Relaxed surfaces of CdGeN2 (Pna21)

Miller indices refer to the conventional cell with roughly a = 5.6 Å, b = 7.0 Å, c = 5.4 Å. A slab's termination, or an adsorbate's site, needn't be the most stable one. Unless it was free, the lattice is the bulk crystal's, which may come from another functional.

A (100) slab (8 Cd, 8 Ge and 16 N atoms), relaxed in r2SCAN:
32
Lattice="5.4256 0 0 0 6.8915 0 0 0 24.0818" pbc="T T F"
N 4.964 5.828 7.144
Cd 2.832 6.009 7.396
N 4.554 2.791 7.669
Ge 2.816 2.666 7.883
Cd 5.403 0.805 8.122
N 1.816 4.137 8.062
Ge 5.372 4.391 8.142
N 2.204 1.065 8.48
N 4.956 4.505 10.015
Ge 2.72 0.824 10.305
Cd 2.707 4.33 10.29
N 4.554 0.618 10.369
N 1.832 6.239 10.934
Cd 5.406 2.566 11.013
Ge 5.41 6.008 11.004
N 2.232 2.348 11.264
N 4.944 5.794 12.818
Ge 2.697 2.563 13.078
N 4.545 2.794 13.148
Cd 2.693 6.012 13.069
N 1.841 4.063 13.713
Cd 5.42 0.884 13.791
Ge 0.008 4.27 13.777
N 2.243 1.06 14.067
N 4.917 4.511 15.602
Ge 2.659 0.945 15.94
N 4.529 0.691 16.02
Cd 2.69 4.251 15.96
Ge 0.103 6.111 16.199
N 1.841 6.236 16.413
Cd 0.119 2.564 16.685
N 2.251 2.382 16.938

A (100) slab with CO added as an adsorbate (1 C, 16 Cd, 16 Ge, 32 N and 1 O atoms), relaxed in r2SCAN with the first 32 atoms held:
66
Lattice="5.4256 6.8915 0 -5.4256 6.8915 0 0 0 24.0818" pbc="T T F"
N -0.462 5.828 5.894
N -0.462 12.72 5.894
Cd -2.594 6.009 6.146
Cd 2.832 6.009 6.146
N -0.872 2.791 6.419
N -0.872 9.682 6.419
Ge -2.61 9.557 6.633
Ge 2.816 9.557 6.633
N 1.816 4.137 6.812
N 1.816 11.028 6.812
Cd -0.023 0.805 6.872
Ge -0.054 4.391 6.892
Cd -0.023 7.697 6.872
Ge -0.054 11.282 6.892
N -3.222 7.957 7.23
N 2.204 7.957 7.23
N -0.47 4.505 8.765
N -0.47 11.397 8.765
Cd -2.718 4.33 9.04
Cd 2.707 4.33 9.04
N -0.872 7.509 9.119
N 4.554 7.509 9.119
Ge -2.705 7.716 9.055
Ge 2.72 7.716 9.055
N -3.593 6.239 9.684
N 1.832 6.239 9.684
Cd -0.02 2.566 9.763
Ge -0.016 6.008 9.754
Cd -0.02 9.458 9.763
Ge -0.016 12.9 9.754
N -3.194 9.239 10.014
N 2.232 9.239 10.014
N -0.473 5.799 11.579
N -0.477 12.687 11.561
Cd -2.725 6.01 11.804
Cd 2.693 6.022 11.804
Ge -2.719 9.457 11.817
Ge 2.699 9.457 11.829
N -0.878 2.788 11.881
N -0.878 9.693 11.9
N 1.833 4.056 12.466
Ge -0.011 4.259 12.533
N 1.852 10.96 12.466
Ge 0.017 11.169 12.545
Cd -0.053 0.879 12.566
Cd 0.033 7.809 12.581
N -3.213 7.966 12.822
N 2.271 7.953 12.833
N -0.489 11.453 14.331
N -0.529 4.436 14.373
Cd 2.763 4.329 14.559
Ge -2.679 7.711 14.598
Cd -2.838 4.197 14.75
N -0.86 7.51 14.708
Ge 2.602 7.851 14.731
N 4.508 7.643 14.85
Ge 0.1 6.04 14.949
Ge 0.08 13.042 14.942
N -3.598 6.245 15.188
N 1.832 6.21 15.161
Cd 0.11 2.59 15.543
N -3.094 9.224 15.616
N 2.087 9.249 15.717
Cd -0.033 9.361 16.04
C -2.233 9.6 16.666
O -2.65 10.19 17.64

A (100) slab (16 Cd, 16 Ge and 32 N atoms), relaxed in r2SCAN with the first 32 atoms held:
64
Lattice="5.4256 6.8915 0 -5.4256 6.8915 0 0 0 24.0818" pbc="T T F"
N -0.462 5.828 5.894
N -0.462 12.72 5.894
Cd -2.594 6.009 6.146
Cd 2.832 6.009 6.146
N -0.872 2.791 6.419
N -0.872 9.682 6.419
Ge -2.61 9.557 6.633
Ge 2.816 9.557 6.633
N 1.816 4.137 6.812
N 1.816 11.028 6.812
Cd -0.023 0.805 6.872
Ge -0.054 4.391 6.892
Cd -0.023 7.697 6.872
Ge -0.054 11.282 6.892
N -3.222 7.957 7.23
N 2.204 7.957 7.23
N -0.47 4.505 8.765
N -0.47 11.397 8.765
Cd -2.718 4.33 9.04
Cd 2.707 4.33 9.04
N -0.872 7.509 9.119
N 4.554 7.509 9.119
Ge -2.705 7.716 9.055
Ge 2.72 7.716 9.055
N -3.593 6.239 9.684
N 1.832 6.239 9.684
Cd -0.02 2.566 9.763
Ge -0.016 6.008 9.754
Cd -0.02 9.458 9.763
Ge -0.016 12.9 9.754
N -3.194 9.239 10.014
N 2.232 9.239 10.014
N -0.48 5.792 11.568
N -0.481 12.685 11.567
Cd -2.731 6.014 11.819
Cd 2.693 6.012 11.818
Ge -2.729 9.456 11.827
Ge 2.696 9.452 11.828
N -0.881 2.793 11.899
N -0.879 9.684 11.899
Cd 0.001 0.885 12.54
N 1.843 4.065 12.465
Ge 0.008 4.268 12.528
Cd -0.007 7.773 12.539
N 1.842 10.955 12.462
Ge 0.009 11.162 12.526
N 2.241 7.95 12.818
N -3.178 7.952 12.819
N -0.507 4.519 14.351
N -0.508 11.405 14.351
Cd -2.732 4.254 14.709
Cd 2.691 4.251 14.713
Ge -2.765 7.842 14.694
Ge 2.665 7.835 14.689
N -0.895 7.593 14.778
N 4.535 7.582 14.77
Ge 0.108 13.003 14.95
Ge 0.104 6.12 14.951
N -3.58 6.238 15.163
N 1.843 6.239 15.168
Cd 0.111 2.569 15.441
Cd 0.136 9.461 15.42
N -3.184 9.277 15.693
N 2.264 9.275 15.686

A (100) slab (16 Cd, 16 Ge and 32 N atoms), relaxed in HSE06+D4 with the first 32 atoms held:
64
Lattice="5.4256 6.8915 0 -5.4256 6.8915 0 0 0 24.0818" pbc="T T F"
N -0.462 5.828 5.894
N -0.462 12.72 5.894
Cd -2.594 6.009 6.146
Cd 2.832 6.009 6.146
N -0.872 2.791 6.419
N -0.872 9.682 6.419
Ge -2.61 9.557 6.633
Ge 2.816 9.557 6.633
N 1.816 4.137 6.812
N 1.816 11.028 6.812
Cd -0.023 0.805 6.872
Ge -0.054 4.391 6.892
Cd -0.023 7.697 6.872
Ge -0.054 11.282 6.892
N -3.222 7.957 7.23
N 2.204 7.957 7.23
N -0.47 4.505 8.765
N -0.47 11.397 8.765
Cd -2.718 4.33 9.04
Cd 2.707 4.33 9.04
N -0.872 7.509 9.119
N 4.554 7.509 9.119
Ge -2.705 7.716 9.055
Ge 2.72 7.716 9.055
N -3.593 6.239 9.684
N 1.832 6.239 9.684
Cd -0.02 2.566 9.763
Ge -0.016 6.008 9.754
Cd -0.02 9.458 9.763
Ge -0.016 12.9 9.754
N -3.194 9.239 10.014
N 2.232 9.239 10.014
N -0.483 5.795 11.555
N -0.483 12.687 11.555
Cd -2.724 6.007 11.793
Cd 2.701 6.007 11.793
Ge -2.722 9.457 11.807
Ge 2.703 9.457 11.807
N -0.877 2.794 11.879
N -0.877 9.686 11.879
N 1.842 4.066 12.423
N 1.842 10.958 12.423
Cd 0.008 0.891 12.49
Ge 0.012 4.27 12.494
Cd 0.008 7.783 12.49
Ge 0.012 11.161 12.494
N -3.18 7.946 12.766
N 2.246 7.946 12.766
N -0.505 4.516 14.308
N -0.505 11.407 14.308
Ge -2.758 7.831 14.622
Ge 2.667 7.831 14.622
Cd -2.726 4.259 14.655
Cd 2.7 4.259 14.655
N -0.889 7.58 14.706
N 4.536 7.58 14.706
Ge 0.111 6.117 14.872
Ge 0.111 13.008 14.872
N -3.583 6.237 15.094
N 1.842 6.237 15.094
Cd 0.124 2.559 15.353
Cd 0.124 9.451 15.353
N -3.183 9.277 15.589
N 2.243 9.277 15.589

A (100) slab with CO added as an adsorbate (1 C, 16 Cd, 16 Ge, 32 N and 1 O atoms), relaxed in HSE06+D4 with the first 32 atoms held:
66
Lattice="5.4256 6.8915 0 -5.4256 6.8915 0 0 0 24.0818" pbc="T T F"
N -0.462 5.828 5.894
N -0.462 12.72 5.894
Cd -2.594 6.009 6.146
Cd 2.832 6.009 6.146
N -0.872 2.791 6.419
N -0.872 9.682 6.419
Ge -2.61 9.557 6.633
Ge 2.816 9.557 6.633
N 1.816 4.137 6.812
N 1.816 11.028 6.812
Cd -0.023 0.805 6.872
Ge -0.054 4.391 6.892
Cd -0.023 7.697 6.872
Ge -0.054 11.282 6.892
N -3.222 7.957 7.23
N 2.204 7.957 7.23
N -0.47 4.505 8.765
N -0.47 11.397 8.765
Cd -2.718 4.33 9.04
Cd 2.707 4.33 9.04
N -0.872 7.509 9.119
N 4.554 7.509 9.119
Ge -2.705 7.716 9.055
Ge 2.72 7.716 9.055
N -3.593 6.239 9.684
N 1.832 6.239 9.684
Cd -0.02 2.566 9.763
Ge -0.016 6.008 9.754
Cd -0.02 9.458 9.763
Ge -0.016 12.9 9.754
N -3.194 9.239 10.014
N 2.232 9.239 10.014
N -0.478 12.687 11.547
N -0.473 5.796 11.567
Cd -2.714 6.005 11.779
Cd 2.702 6.019 11.777
Ge -2.711 9.46 11.796
Ge 2.704 9.46 11.808
N -0.876 2.789 11.858
N -0.875 9.695 11.878
N 1.837 4.058 12.425
N 1.854 10.963 12.426
Cd -0.039 0.885 12.505
Ge -0.003 4.254 12.497
Cd 0.045 7.818 12.534
Ge 0.023 11.168 12.514
N 2.273 7.949 12.78
N -3.212 7.962 12.767
N -0.514 4.424 14.331
N -0.492 11.467 14.28
Cd 2.776 4.33 14.502
Ge -2.67 7.7 14.528
N -0.859 7.481 14.628
Cd -2.828 4.196 14.696
Ge 2.611 7.844 14.66
N 4.52 7.641 14.775
Ge 0.114 6.033 14.867
Ge 0.089 13.047 14.866
N -3.595 6.239 15.109
N 1.839 6.206 15.081
Cd 0.142 2.573 15.448
N -3.078 9.218 15.52
N 2.076 9.244 15.62
Cd -0.027 9.33 15.966
C -2.219 9.571 16.58
O -2.644 10.143 17.556
